Relaxed structures: Fm-3m CaF2(111) on P63/mmc BaAgSb(10-10)

7 cells of CaF2(111) on 2 of BaAgSb(10-10), with [12-3] along [1-210]; the film is strained by +4.7% and −4.6% in the plane and +0.4% along its normal. The learned potential PET-MAD placed the film on the substrate, for up to three pairs of terminations. DFT then relaxed up to 6 Å on each side of the interface, with the rest of the substrate held and the rest of the film rigid, and the same atoms of each slab alone.

The interface (24 Ag, 24 Ba, 42 Ca, 84 F and 24 Sb atoms), relaxed in r2SCAN+rVV10:
198
Lattice="-9.6881 0 0 -4.8441 -9.2083 0 0 0 60.48" pbc="T T F"
Ag -7.264 -2.308 7.534
Ag -2.42 -2.308 7.534
Sb -9.686 -2.309 8.596
Sb -4.842 -2.309 8.596
Ba -7.265 -4.6 10.085
Ba -2.421 -4.6 10.085
Ba -7.262 -0.005 10.082
Ba -2.418 -0.005 10.082
Sb -9.685 -6.907 11.335
Sb -4.841 -6.907 11.335
Ag -9.687 -2.301 11.398
Ag -4.843 -2.301 11.398
Ag -12.105 -6.907 12.819
Ag -7.261 -6.907 12.819
Sb -7.266 -2.302 12.798
Sb -2.422 -2.302 12.798
Ba -9.688 -4.604 14.202
Ba -4.844 -4.604 14.202
Ba -4.844 0 14.202
Ba 0 0 14.202
Sb -12.11 -6.906 15.6
Sb -7.266 -6.906 15.6
Ag -7.266 -2.302 15.6
Ag -2.422 -2.302 15.6
Ag -9.688 -6.906 16.999
Ag -4.844 -6.906 16.999
Sb -9.688 -2.302 16.999
Sb -4.844 -2.302 16.999
Ba -7.266 -4.604 18.397
Ba -2.422 -4.604 18.397
Ba -7.266 0 18.397
Ba -2.422 0 18.397
Sb -9.688 -6.906 19.796
Sb -4.844 -6.906 19.796
Ag -9.688 -2.302 19.796
Ag -4.844 -2.302 19.796
Ag -12.11 -6.906 21.194
Ag -7.266 -6.906 21.194
Sb -7.266 -2.302 21.194
Sb -2.422 -2.302 21.194
Ba -9.688 -4.604 22.592
Ba -4.844 -4.604 22.592
Ba -4.844 0 22.592
Ba 0 0 22.592
Sb -12.11 -6.906 23.991
Sb -7.266 -6.906 23.991
Ag -7.266 -2.302 23.991
Ag -2.422 -2.302 23.991
Ag -9.688 -6.906 25.389
Ag -4.844 -6.906 25.389
Sb -9.688 -2.302 25.389
Sb -4.844 -2.302 25.389
Ba -7.266 -4.604 26.787
Ba -2.422 -4.604 26.787
Ba -7.266 0 26.787
Ba -2.422 0 26.787
Sb -9.694 -6.902 28.182
Sb -4.835 -6.907 28.187
Ag -9.684 -2.304 28.189
Ag -4.841 -2.308 28.187
Ag -12.107 -6.918 29.594
Ag -7.264 -6.901 29.55
Sb -7.263 -2.302 29.646
Sb -2.417 -2.304 29.644
Ba -9.685 -9.207 30.899
Ba -9.677 -4.612 30.936
Ba -4.834 -4.601 30.929
Ba -9.69 -0.007 30.935
Sb -7.25 -6.895 32.32
Sb -12.101 -6.906 32.381
Ag -9.664 -6.948 33.406
Ag -4.83 -6.916 33.417
F -4.929 -2.869 35.548
F -9.123 -8.14 35.603
F -8.416 -4.154 35.579
F -1.467 -1.574 35.571
F -7.723 -0.294 35.63
F -5.587 -6.811 35.704
F -11.853 -5.463 35.715
Ca -4.938 -9.07 36.444
Ca -11.215 -7.708 36.378
Ca -7.717 -6.369 36.358
Ca -4.232 -5.042 36.443
Ca -10.472 -3.764 36.435
Ca -7.01 -2.45 36.412
Ca -3.544 -1.145 36.417
F -7.047 -8.591 37.188
F -13.271 -7.282 37.229
F -9.783 -5.948 37.199
F -6.354 -4.606 37.195
F -2.897 -3.268 37.224
F -9.12 -2.011 37.232
F -5.644 -0.704 37.2
F -11.094 -7.76 38.73
F -7.625 -6.437 38.721
F -4.175 -5.11 38.746
F -6.946 -2.489 38.746
F -4.875 -9.079 38.757
F -10.411 -3.816 38.753
F -3.483 -1.164 38.754
Ca -6.968 -8.614 39.536
Ca -13.187 -7.313 39.544
Ca -9.728 -6.003 39.53
Ca -6.275 -4.679 39.539
Ca -5.58 -0.727 39.536
Ca -2.811 -3.355 39.556
Ca -9.039 -2.053 39.555
F -9.061 -8.172 40.333
F -5.598 -6.861 40.331
F -11.826 -5.553 40.331
F -8.367 -4.237 40.332
F -4.911 -2.916 40.334
F -1.447 -1.604 40.339
F -7.675 -0.286 40.334
F -6.886 -8.672 41.884
F -13.114 -7.357 41.884
F -9.654 -6.041 41.884
F -6.194 -4.726 41.884
F -2.734 -3.41 41.884
F -8.962 -2.095 41.884
F -5.502 -0.78 41.884
Ca -8.989 -8.22 42.677
Ca -5.529 -6.904 42.677
Ca -11.757 -5.589 42.677
Ca -8.297 -4.274 42.677
Ca -4.837 -2.958 42.677
Ca -1.377 -1.643 42.677
Ca -7.605 -0.327 42.677
F -4.864 -9.085 43.471
F -11.092 -7.769 43.471
F -7.632 -6.454 43.471
F -4.171 -5.138 43.471
F -10.4 -3.823 43.471
F -6.939 -2.507 43.471
F -3.479 -1.192 43.471
F -8.962 -8.234 45.029
F -5.502 -6.918 45.029
F -11.73 -5.603 45.029
F -8.27 -4.287 45.029
F -4.81 -2.972 45.029
F -1.35 -1.657 45.029
F -7.578 -0.341 45.029
Ca -4.837 -9.097 45.822
Ca -11.065 -7.782 45.822
Ca -7.605 -6.466 45.822
Ca -4.145 -5.151 45.822
Ca -10.373 -3.835 45.822
Ca -6.913 -2.52 45.822
Ca -3.453 -1.204 45.822
F -6.939 -8.646 46.615
F -13.168 -7.331 46.615
F -9.708 -6.015 46.615
F -6.247 -4.7 46.615
F -2.787 -3.384 46.615
F -9.016 -2.069 46.615
F -5.556 -0.753 46.615
F -14.45 -9.136 48.171
F -10.99 -7.82 48.171
F -7.53 -6.505 48.171
F -4.07 -5.189 48.171
F -10.298 -3.874 48.171
F -6.838 -2.558 48.171
F -3.378 -1.243 48.171
Ca -6.859 -8.689 48.971
Ca -13.087 -7.374 48.971
Ca -9.627 -6.059 48.971
Ca -6.167 -4.743 48.971
Ca -2.707 -3.428 48.971
Ca -8.935 -2.112 48.971
Ca -5.475 -0.797 48.971
F -8.954 -8.245 49.766
F -5.494 -6.929 49.766
F -11.722 -5.614 49.766
F -8.262 -4.298 49.766
F -4.802 -2.983 49.766
F -1.342 -1.668 49.766
F -7.57 -0.352 49.766
F -6.776 -8.739 51.295
F -13.004 -7.424 51.295
F -9.544 -6.109 51.295
F -6.084 -4.793 51.295
F -2.624 -3.478 51.295
F -8.852 -2.162 51.295
F -5.392 -0.847 51.295
Ca -8.879 -8.288 52.096
Ca -5.418 -6.973 52.096
Ca -11.646 -5.657 52.096
Ca -8.187 -4.342 52.096
Ca -4.726 -3.026 52.096
Ca -1.266 -1.711 52.096
Ca -7.495 -0.395 52.096
F -14.413 -9.182 52.917
F -10.953 -7.866 52.917
F -7.493 -6.551 52.917
F -4.033 -5.235 52.917
F -10.261 -3.92 52.917
F -6.801 -2.604 52.917
F -3.341 -1.289 52.917

The strained slab of Fm-3m CaF2(111) alone (42 Ca and 84 F atoms), relaxed in r2SCAN+rVV10:
126
Lattice="-9.6881 0 0 -4.8441 -9.2083 0 0 0 30.72" pbc="T T F"
F -9.095 -8.133 6.719
F -5.634 -6.819 6.72
F -11.863 -5.504 6.72
F -8.403 -4.189 6.72
F -4.942 -2.873 6.72
F -1.482 -1.558 6.72
F -7.71 -0.242 6.721
Ca -4.942 -9.033 7.527
Ca -11.171 -7.716 7.527
Ca -7.711 -6.402 7.526
Ca -4.251 -5.086 7.527
Ca -10.479 -3.771 7.527
Ca -7.019 -2.455 7.527
Ca -3.558 -1.14 7.527
F -7.043 -8.579 8.323
F -13.272 -7.264 8.323
F -9.811 -5.947 8.324
F -6.351 -4.632 8.324
F -2.891 -3.316 8.323
F -9.119 -2.002 8.324
F -5.659 -0.686 8.323
F -4.871 -9.07 9.854
F -11.098 -7.755 9.854
F -7.638 -6.439 9.854
F -4.178 -5.123 9.854
F -10.407 -3.808 9.854
F -6.947 -2.492 9.854
F -3.486 -1.177 9.855
Ca -6.966 -8.624 10.652
Ca -13.194 -7.309 10.652
Ca -9.734 -5.994 10.652
Ca -6.274 -4.678 10.652
Ca -2.814 -3.363 10.652
Ca -9.043 -2.047 10.652
Ca -5.582 -0.732 10.652
F -9.063 -8.179 11.445
F -5.602 -6.864 11.445
F -11.831 -5.548 11.445
F -8.371 -4.233 11.445
F -4.911 -2.917 11.445
F -1.451 -1.602 11.445
F -7.679 -0.286 11.445
F -6.888 -8.67 12.997
F -13.116 -7.354 12.997
F -9.656 -6.039 12.997
F -6.196 -4.723 12.997
F -2.736 -3.408 12.997
F -8.964 -2.092 12.997
F -5.504 -0.777 12.997
Ca -8.991 -8.217 13.79
Ca -5.531 -6.902 13.79
Ca -11.759 -5.586 13.79
Ca -8.299 -4.271 13.79
Ca -4.839 -2.955 13.79
Ca -1.379 -1.64 13.79
Ca -7.607 -0.324 13.79
F -4.865 -9.082 14.583
F -11.094 -7.766 14.583
F -7.634 -6.451 14.583
F -4.173 -5.135 14.583
F -10.402 -3.82 14.583
F -6.941 -2.504 14.583
F -3.482 -1.189 14.583
F -8.964 -8.231 16.141
F -5.504 -6.916 16.141
F -11.732 -5.6 16.141
F -8.272 -4.285 16.141
F -4.812 -2.969 16.141
F -1.352 -1.654 16.141
F -7.58 -0.338 16.141
Ca -4.839 -9.094 16.935
Ca -11.067 -7.779 16.935
Ca -7.607 -6.463 16.935
Ca -4.147 -5.148 16.935
Ca -10.375 -3.832 16.935
Ca -6.915 -2.517 16.935
Ca -3.455 -1.201 16.935
F -6.941 -8.643 17.728
F -13.17 -7.328 17.728
F -9.71 -6.012 17.728
F -6.25 -4.697 17.728
F -2.79 -3.381 17.728
F -9.018 -2.066 17.728
F -5.558 -0.75 17.728
F -14.452 -9.133 19.284
F -10.992 -7.817 19.284
F -7.532 -6.502 19.284
F -4.072 -5.187 19.284
F -10.3 -3.871 19.284
F -6.84 -2.555 19.284
F -3.38 -1.24 19.284
Ca -6.861 -8.687 20.083
Ca -13.089 -7.371 20.083
Ca -9.629 -6.056 20.083
Ca -6.169 -4.74 20.083
Ca -2.709 -3.425 20.083
Ca -8.937 -2.109 20.083
Ca -5.477 -0.794 20.083
F -8.956 -8.242 20.878
F -5.496 -6.927 20.878
F -11.724 -5.611 20.878
F -8.264 -4.296 20.878
F -4.804 -2.98 20.878
F -1.344 -1.665 20.878
F -7.572 -0.349 20.878
F -6.778 -8.737 22.407
F -13.006 -7.421 22.407
F -9.546 -6.106 22.407
F -6.086 -4.79 22.407
F -2.626 -3.475 22.407
F -8.854 -2.159 22.407
F -5.394 -0.844 22.407
Ca -8.88 -8.285 23.208
Ca -5.42 -6.97 23.208
Ca -11.649 -5.654 23.208
Ca -8.188 -4.339 23.208
Ca -4.728 -3.023 23.208
Ca -1.268 -1.708 23.208
Ca -7.497 -0.392 23.208
F -14.415 -9.179 24.03
F -10.955 -7.863 24.03
F -7.495 -6.548 24.03
F -4.035 -5.232 24.03
F -10.263 -3.917 24.03
F -6.803 -2.601 24.03
F -3.343 -1.286 24.03
